Relaxed surfaces of BiIn3Te4 (I4/mmm)

Miller indices refer to the conventional cell with roughly a = 6.4 Å, c = 12.5 Å. A slab's termination, or an adsorbate's site, needn't be the most stable one. Unless it was free, the lattice is the bulk crystal's, which may come from another functional.

A (001) slab (2 Bi, 6 In and 8 Te atoms), relaxed in RPBE with the first 8 atoms held:
16
Lattice="6.4578 0 0 0 6.4578 0 0 0 24.2247" pbc="T T F"
In 0 0 10.522
Te 3.229 0 10.522
Te 0 3.229 10.522
Bi 3.229 3.229 10.522
Te 3.229 3.229 13.703
Te 0 0 13.813
In 3.229 0 13.758
In 0 3.229 13.758
Te 0 0 7.203
Te 3.229 3.229 7.32
In 3.229 0 7.421
In 0 3.229 7.421
Bi 0 0 16.771
In 3.229 3.229 16.885
Te 3.229 0 17.04
Te 0 3.229 17.04

A (001) slab (2 Bi, 6 In and 8 Te atoms), relaxed in RPBE with the first 8 atoms held:
16
Lattice="6.4578 0 0 0 6.4578 0 0 0 24.2247" pbc="T T F"
Te 3.229 0 5.935
Te 0 3.229 5.935
In 3.229 3.229 6.09
Bi 0 0 6.203
Te 0 0 9.161
In 3.229 0 9.217
In 0 3.229 9.217
Te 3.229 3.229 9.272
Te 3.229 0 12.553
Te 0 3.229 12.553
Bi 3.229 3.229 12.697
In 0 0 12.937
In 3.229 0 15.671
In 0 3.229 15.671
Te 3.229 3.229 15.775
Te 0 0 16.049

A (001) slab with C added as an adsorbate (2 Bi, 1 C, 6 In and 8 Te atoms), relaxed in RPBE with the first 8 atoms held:
17
Lattice="6.4578 0 0 0 6.4578 0 0 0 24.2247" pbc="T T F"
Te 0 0 5.953
Te 3.229 3.229 6.07
In 3.229 0 6.171
In 0 3.229 6.171
In 0 0 9.272
Te 3.229 0 9.272
Te 0 3.229 9.272
Bi 3.229 3.229 9.272
Te 3.291 3.182 12.516
Te 6.397 6.388 12.584
In 3.159 6.444 12.663
In 6.382 3.328 12.87
C 0.38 2.894 15.099
In 2.568 3.534 15.423
Bi 6.432 0.657 15.545
Te 2.779 6.41 16.058
Te 5.421 3.644 16.548

A (001) slab with C added as an adsorbate (2 Bi, 1 C, 6 In and 8 Te atoms), relaxed in RPBE with the first 8 atoms held:
17
Lattice="6.4578 0 0 0 6.4578 0 0 0 24.2247" pbc="T T F"
Te 3.229 0 5.935
Te 0 3.229 5.935
In 3.229 3.229 6.09
Bi 0 0 6.203
Te 0 0 9.161
In 3.229 0 9.217
In 0 3.229 9.217
Te 3.229 3.229 9.272
Te 6.456 3.322 12.534
Te 3.322 6.456 12.534
Bi 3.235 3.235 12.551
In 0.053 0.053 13.045
C 0.408 0.408 15.382
In 2.728 0.061 15.497
In 0.061 2.728 15.497
Te 3.101 3.101 15.676
Te 5.646 5.646 16.573

A (001) slab (2 Bi, 6 In and 8 Te atoms), relaxed in RPBE with the first 8 atoms held:
16
Lattice="6.4578 0 0 0 6.4578 0 0 0 24.2247" pbc="T T F"
Te 0 0 5.953
Te 3.229 3.229 6.07
In 3.229 0 6.171
In 0 3.229 6.171
In 0 0 9.272
Te 3.229 0 9.272
Te 0 3.229 9.272
Bi 3.229 3.229 9.272
Te 3.238 3.232 12.528
Te 0.008 6.451 12.742
In 3.237 0 12.822
In 0.012 3.225 12.822
Bi 0.023 6.457 15.675
In 3.257 3.222 15.769
Te 0.026 3.233 15.969
Te 3.249 6.453 15.973

A (101) slab (6 Bi, 18 In and 24 Te atoms), relaxed in r2SCAN+rVV10:
48
Lattice="6.2967 0 0 0 13.9921 0 0 0 31.3292" pbc="T T F"
Te 0 1.453 7.218
In 3.148 1.572 7.44
In 3.148 10.35 8.596
Te 3.148 4.388 8.659
Te 0 11.167 8.671
In 0 4.07 8.772
Bi 0 13.891 9.801
Bi 3.148 7.214 9.887
Te 3.148 0.001 10.082
Te 0 7.138 10.075
In 3.148 2.826 11.349
In 0 9.875 11.372
Te 0 2.865 11.539
Te 3.148 9.851 11.662
In 0 5.659 12.71
Te 0 12.613 12.822
Te 3.148 5.65 12.896
In 3.148 12.62 12.89
Te 0 8.355 14.249
In 0 1.324 14.269
Te 3.148 1.353 14.26
In 3.148 8.34 14.328
Te 0 4.185 15.578
Bi 3.148 4.209 15.591
Bi 0 11.112 15.738
Te 3.148 11.136 15.752
In 0 6.981 17.001
In 3.148 0.004 17.06
Te 3.148 6.966 17.08
Te 0 13.968 17.069
In 0 2.701 18.439
Te 0 9.671 18.433
Te 3.148 2.708 18.507
In 3.148 9.662 18.619
Te 0 5.47 19.668
Te 3.148 12.456 19.79
In 3.148 5.446 19.957
In 0 12.495 19.98
Te 0 1.328 21.247
Te 3.148 8.183 21.254
Bi 0 8.107 21.442
Bi 3.148 1.43 21.528
In 3.148 11.251 22.557
Te 3.148 4.154 22.658
In 0 4.971 22.733
Te 0 10.933 22.671
In 0 13.749 23.889
Te 3.148 13.868 24.111

A (001) slab (2 Bi, 6 In and 8 Te atoms), relaxed in r2SCAN+rVV10 with the first 8 atoms held:
16
Lattice="6.2967 0 0 0 6.2967 0 0 0 23.8374" pbc="T T F"
Te 3.148 3.148 10.348
Te 0 0 10.36
In 3.148 0 10.354
In 0 3.148 10.354
In 0 0 13.478
Te 3.148 0 13.478
Te 0 3.148 13.478
Bi 3.148 3.148 13.478
Te 3.148 0 7.175
Te 0 3.148 7.175
In 3.148 3.148 7.295
Bi 0 0 7.401
In 3.148 0 16.495
In 0 3.148 16.495
Te 3.148 3.148 16.646
Te 0 0 16.678

A (111) slab (5 Bi, 15 In and 20 Te atoms), relaxed in r2SCAN+rVV10:
40
Lattice="8.9048 0 0 -4.4524 13.2648 0 0 0 24.9493" pbc="T T F"
In -2.3 9.621 7.209
Te 4.493 2.837 7.511
In -0.02 5.88 8.091
Bi 4.46 5.612 8.269
Te -2.316 12.538 8.421
Te 2.321 12.593 8.425
Te 0.001 8.791 9.227
Te 4.451 8.885 9.424
In 2.375 2.131 9.532
In 6.499 2.035 9.556
Bi 0.024 11.818 10.205
Te 2.193 5.201 10.272
Te 6.701 5.166 10.288
In 4.426 11.719 10.341
In -2.174 8.189 11.221
In 2.167 8.158 11.297
Te -0.016 1.488 11.486
Te 4.428 1.431 11.565
Bi 0 4.391 12.475
In 4.452 4.391 12.475
Te -2.226 11.023 12.475
Te 2.226 11.023 12.475
Te 4.476 7.35 13.384
Te 0.016 7.294 13.463
In 2.174 0.592 13.728
In 6.737 0.623 13.652
In 0.026 10.327 14.609
Te 2.204 3.615 14.662
Te 6.712 3.58 14.678
Bi 4.429 10.228 14.745
In 2.406 6.747 15.393
In 6.53 6.65 15.417
Te 0.001 13.162 15.525
Te 4.452 13.255 15.722
Te -2.136 9.508 16.528
Te 2.131 9.453 16.524
Bi 4.445 3.169 16.681
In 0.02 2.902 16.858
Te 4.412 5.944 17.438
In -2.152 12.425 17.74

A (101) slab (3 Bi, 9 In and 12 Te atoms), relaxed in r2SCAN+rVV10 with the first 8 atoms held:
24
Lattice="6.2967 0 0 -3.1483 6.9961 0 0 0 29.9261" pbc="T T F"
In 0 5.579 12.853
Te 3.148 5.579 12.853
In 0 1.373 14.259
Te 3.148 1.367 14.256
Te 0 4.162 15.665
Bi 3.148 4.162 15.665
In 0 6.952 17.07
Te 3.148 6.957 17.073
Te 0 1.369 7.175
In 3.148 1.44 7.326
Te 3.148 4.237 8.602
In 0 4.024 8.685
Bi 0 0.051 9.86
Te 3.148 0.065 10.092
In 3.148 2.859 11.385
Te 0 2.835 11.499
Te 3.148 2.715 18.443
In 0 2.7 18.564
Te 0 5.506 19.755
In 3.148 5.52 19.941
Te 0 1.303 21.254
Bi 3.148 1.464 21.404
Te 3.148 4.113 22.592
In 0 4.178 22.553

A (105) slab (10 Bi, 30 In and 40 Te atoms), relaxed in r2SCAN+rVV10 with the first 28 atoms held:
80
Lattice="6.2967 0 0 0 33.8723 0 0 0 26.074" pbc="T T F"
Te 0 1.155 11.3
In 3.148 1.152 11.295
In 0 18.088 11.295
Te 3.148 18.091 11.3
In 0 8.157 11.876
Te 3.148 8.157 11.876
Te 0 25.093 11.876
In 3.148 25.093 11.876
Te 0 15.16 12.451
In 3.148 15.162 12.456
In 0 32.098 12.456
Te 3.148 32.096 12.451
Te 0 5.231 13.037
Bi 3.148 5.231 13.037
Bi 0 22.167 13.037
Te 3.148 22.167 13.037
In 0 12.236 13.618
Te 3.148 12.238 13.623
Te 0 29.174 13.623
In 3.148 29.172 13.618
In 0 2.305 14.198
Te 3.148 2.305 14.198
Te 0 19.241 14.198
In 3.148 19.241 14.198
Te 0 9.307 14.773
In 3.148 9.31 14.779
In 0 26.246 14.779
Te 3.148 26.244 14.773
Te 0 2.873 7.203
In 3.148 2.812 7.278
Te 3.148 9.767 7.806
Te 0 26.719 7.778
In 0 9.721 7.87
In 3.148 26.69 7.878
Bi 0 0.204 8.433
Te 3.148 33.818 8.404
Te 0 16.926 8.491
Bi 3.148 16.967 8.587
Te 0 6.879 9.045
Te 3.148 23.838 9.017
In 3.148 7.043 9.107
In 0 23.969 9.103
Te 3.148 14.06 9.395
Te 0 30.904 9.481
In 0 14.163 9.632
In 3.148 30.968 9.654
In 0 4.019 9.978
Te 3.148 4.024 10.153
Te 0 20.944 10.152
In 3.148 21.084 10.231
Bi 3.148 11.067 10.442
Bi 0 28 10.452
Te 0 11.159 10.621
Te 3.148 27.946 10.72
Te 0 33.325 15.354
Te 3.148 16.239 15.453
Bi 0 16.331 15.632
Bi 3.148 33.27 15.622
In 0 6.315 15.843
Te 3.148 6.454 15.921
Te 0 23.374 15.921
In 3.148 23.379 16.096
In 3.148 13.235 16.442
In 0 30.302 16.42
Te 3.148 30.367 16.593
Te 0 13.338 16.679
In 3.148 3.429 16.971
In 0 20.355 16.967
Te 3.148 20.52 17.029
Te 0 3.56 17.057
Bi 0 10.431 17.487
Te 3.148 10.473 17.583
Bi 3.148 27.194 17.641
Te 0 27.453 17.67
In 0 0.708 18.196
In 3.148 17.677 18.204
Te 3.148 0.679 18.296
Te 0 17.631 18.268
In 0 24.586 18.796
Te 3.148 24.525 18.871

A (116) slab (6 Bi, 18 In and 24 Te atoms), relaxed in r2SCAN+rVV10 with the first 20 atoms held:
48
Lattice="8.9048 0 0 0 14.7461 0 0 0 25.7838" pbc="T T F"
Te 0 1.326 11.008
Te 4.452 1.321 10.997
Te 2.226 8.697 11.003
Te 6.679 8.697 11.003
Bi 0 6.68 11.946
In 4.452 6.68 11.946
In 2.226 14.053 11.946
In 6.679 14.053 11.946
Te 2.226 4.664 12.889
Te 6.679 4.664 12.889
Te 0 12.034 12.884
Te 4.452 12.039 12.895
In 0 2.647 13.832
Bi 4.452 2.647 13.832
In 2.226 10.02 13.832
In 6.679 10.02 13.832
Te 2.226 0.63 14.776
Te 6.679 0.63 14.776
Te 0 8.006 14.781
Te 4.452 8.001 14.77
Te 2.309 1.896 7.288
Te 6.596 1.896 7.288
Bi 0 0.258 8.19
In 2.251 7.275 8.183
In 6.653 7.275 8.183
In 4.452 0.077 8.326
Te 2.305 12.693 9.02
Te 6.6 12.693 9.02
Te 0 5.287 9.175
Te 4.452 5.305 9.255
In 2.247 3.284 9.929
In 6.658 3.284 9.929
In 0 10.853 10.105
Bi 4.452 10.876 10.144
In 2.167 5.879 15.653
In 6.738 5.879 15.653
Bi 0 13.472 15.894
In 4.452 13.403 15.963
Te 0 3.961 16.677
Te 4.452 3.96 16.656
Te 2.272 11.241 16.754
Te 6.633 11.241 16.754
In 2.273 1.862 17.437
In 6.632 1.862 17.437
Bi 4.452 9.367 17.382
In 0 9.208 17.698
Te 0 0.238 18.438
Te 4.452 0.245 18.514

A (310) slab (6 Bi, 18 In and 24 Te atoms), relaxed in r2SCAN+rVV10 with the first 16 atoms held:
48
Lattice="11.7538 0 0 -5.1121 10.5839 0 0 0 25.4115" pbc="T T F"
Te 3.344 1.582 11.212
Bi 5.007 4.234 11.212
Te 6.671 6.885 11.212
In -3.426 9.526 11.212
In 5.877 0 12.208
Te 7.537 2.646 12.208
In -2.556 5.292 12.208
Te -0.896 7.938 12.208
Bi 10.067 1.058 13.204
Te -0.023 3.709 13.204
In 1.634 6.35 13.204
Te 3.291 8.991 13.204
In 2.504 2.117 14.199
Te 4.164 4.763 14.199
In 5.825 7.409 14.199
Te -4.269 10.055 14.199
Te 1.946 2.415 7.181
In 3.465 5.201 7.223
Te 5.314 7.781 7.181
Bi -4.957 10.487 7.38
Te 6.003 3.609 8.059
Te -2.511 8.951 8.184
In 4.241 1.077 8.431
In 7.517 6.297 8.431
Te -1.682 4.721 9.146
Te 1.659 10.045 9.146
In 8.308 2.163 9.36
Bi -0.086 7.43 9.454
In 0.894 3.16 9.916
In 4.185 8.405 9.916
Te 10.933 0.515 10.123
Te 2.539 5.783 10.201
Te 5.021 0.621 15.183
Te 8.266 5.792 15.183
In 6.648 3.204 15.407
Bi -1.763 8.482 15.597
In -0.836 4.246 16.008
In 2.455 9.49 16.008
Te 9.16 1.628 16.134
Te 0.763 6.897 16.259
Te 1.576 2.655 17.14
Te 4.937 8.01 17.14
In -5.081 10.564 17.075
Bi 3.426 5.226 17.268
In 4.05 1.15 18.041
In 7.368 6.437 18.041
Te 5.792 3.741 18.244
Te -2.632 9.028 18.307

A (105) slab (5 Bi, 15 In and 20 Te atoms), relaxed in r2SCAN+rVV10 with the first 16 atoms held:
40
Lattice="6.2967 0 0 -3.1483 16.9361 0 0 0 26.6603" pbc="T T F"
Te 0 15.16 11.289
In 3.148 15.162 11.295
Te 0 5.231 11.876
Bi 3.148 5.231 11.876
In 0 12.236 12.456
Te 3.148 12.238 12.462
In 0 2.305 13.037
Te 3.148 2.305 13.037
Te 0 9.307 13.612
In 3.148 9.31 13.618
Bi 0 16.315 14.198
Te 3.148 16.315 14.198
In 0 6.383 14.779
Te 3.148 6.386 14.785
Te 0 13.388 15.36
In 3.148 13.388 15.36
Te 0 16.863 7.272
Bi 3.148 16.821 7.45
Te 3.148 13.996 8.318
In 0 14.071 8.483
In 0 4.024 8.992
Te 3.148 4.087 9.047
Te 0 11.061 9.499
Bi 3.148 11.082 9.743
In 3.148 1.253 9.941
Te 0 1.084 10.153
Te 3.148 8.094 10.643
In 0 8.235 10.783
In 3.148 3.408 15.812
Te 0 3.56 15.958
Te 3.148 10.464 16.547
Bi 0 10.301 16.815
In 0 0.607 16.948
Te 3.148 0.65 17.091
Te 0 7.498 17.689
In 3.148 7.539 17.695
In 0 14.469 18.133
Te 3.148 14.724 18.222
In 3.148 11.89 19.27
Te 0 11.72 19.463

A (116) slab (6 Bi, 18 In and 24 Te atoms), relaxed in r2SCAN+rVV10 with the first 16 atoms held:
48
Lattice="8.9048 0 0 0 14.7461 0 0 0 24.8406" pbc="T T F"
Te 2.226 0.63 11.008
Te 6.679 0.63 11.008
Te 0 8.006 11.014
Te 4.452 8.001 11.003
In 2.226 5.987 11.951
In 6.679 5.987 11.951
Bi 0 13.36 11.951
In 4.452 13.36 11.951
Te 0 3.968 12.889
Te 4.452 3.973 12.9
Te 2.226 11.344 12.895
Te 6.679 11.344 12.895
In 2.226 1.954 13.838
In 6.679 1.954 13.838
In 0 9.327 13.838
Bi 4.452 9.327 13.838
Te 4.452 0.939 7.314
Te 0 0.968 7.262
Te 2.312 8.496 7.294
Te 6.593 8.496 7.294
Bi 0 6.865 8.189
In 4.452 6.702 8.336
In 2.181 14.096 8.356
In 6.724 14.096 8.356
Te 2.278 4.601 9.075
Te 6.627 4.601 9.075
Te 0 11.95 9.13
Te 4.452 11.987 9.185
In 0 2.605 9.726
Bi 4.452 2.594 9.832
In 2.264 9.995 9.865
In 6.64 9.995 9.865
Te 4.452 0.038 14.668
Te 0 0.058 14.665
Te 2.172 7.302 14.755
Te 6.733 7.302 14.755
Bi 0 5.242 15.511
In 4.452 5.235 15.767
In 2.202 12.6 15.758
In 6.703 12.6 15.758
Te 4.452 10.518 16.648
Te 0 10.556 16.594
Te 2.2 3.076 16.744
Te 6.705 3.076 16.744
Bi 4.452 1.275 17.327
In 2.185 8.602 17.631
In 6.72 8.602 17.631
In 0 0.915 17.654

A (103) slab (3 Bi, 9 In and 12 Te atoms), relaxed in r2SCAN+rVV10 with the first 8 atoms held:
24
Lattice="6.2967 0 0 -3.1483 11.3243 0 0 0 24.0181" pbc="T T F"
In 0 11.243 10.709
Te 3.148 11.24 10.704
Te 0 4.268 11.577
In 3.148 4.268 11.577
In 3.148 8.617 12.446
Te 0 8.62 12.451
Bi 0 1.642 13.314
Te 3.148 1.642 13.314
Te 0 5.052 7.244
In 3.148 4.998 7.371
In 3.148 9.516 8.127
Te 0 9.586 8.12
Te 3.148 2.444 9.056
In 0 2.661 9.091
Bi 0 6.982 9.543
Te 3.148 6.875 9.823
Te 3.148 6.034 14.153
In 0 5.938 14.317
In 0 10.18 14.996
Te 3.148 10.39 15.243
Te 0 3.355 15.816
In 3.148 3.39 15.906
Bi 3.148 7.749 16.545
Te 0 7.676 16.729

A (301) slab (6 Bi, 18 In and 24 Te atoms), relaxed in r2SCAN+rVV10 with the first 20 atoms held:
48
Lattice="6.2967 0 0 -3.1483 19.0054 0 0 0 26.3629" pbc="T T F"
Te 0 3.087 10.853
In 3.148 3.081 10.852
In 0 6.161 11.37
Te 3.148 6.161 11.37
Te 0 9.236 11.886
In 3.148 9.242 11.887
Bi 0 12.323 12.405
Te 3.148 12.323 12.405
Te 0 15.409 12.923
In 3.148 15.403 12.922
In 0 18.484 13.44
Te 3.148 18.484 13.44
In 0 2.559 13.957
Te 3.148 2.553 13.956
Te 0 5.64 14.475
Bi 3.148 5.64 14.475
In 0 8.72 14.992
Te 3.148 8.726 14.993
Te 0 11.801 15.51
In 3.148 11.801 15.51
Te -0.004 0.565 7.111
In 3.146 0.685 7.251
Te 3.148 3.691 7.777
In -0.003 3.61 7.893
Te 0.001 6.801 8.221
Bi 3.147 6.737 8.267
Te 3.149 9.781 8.819
In -0.001 9.761 8.963
Te 0.001 12.83 9.097
In 3.15 12.793 9.406
Te 3.148 15.86 9.735
Bi 3.146 18.977 9.938
In -0.001 15.793 9.962
Te -0.001 18.971 10.277
Te 3.15 14.84 16.02
In 0 14.907 16.28
Bi 3.146 18.075 16.342
Te -0.003 18.018 16.658
In 3.148 2.112 16.914
Te 0.001 2.048 17.092
In -0.003 5.15 17.479
Te 3.143 4.994 17.849
In 3.149 8.092 17.901
Te -0.001 8.1 18.063
Te 3.146 11.113 18.599
Bi 0.002 11.352 18.611
In 3.15 14.157 19.041
Te 0 14.229 19.213
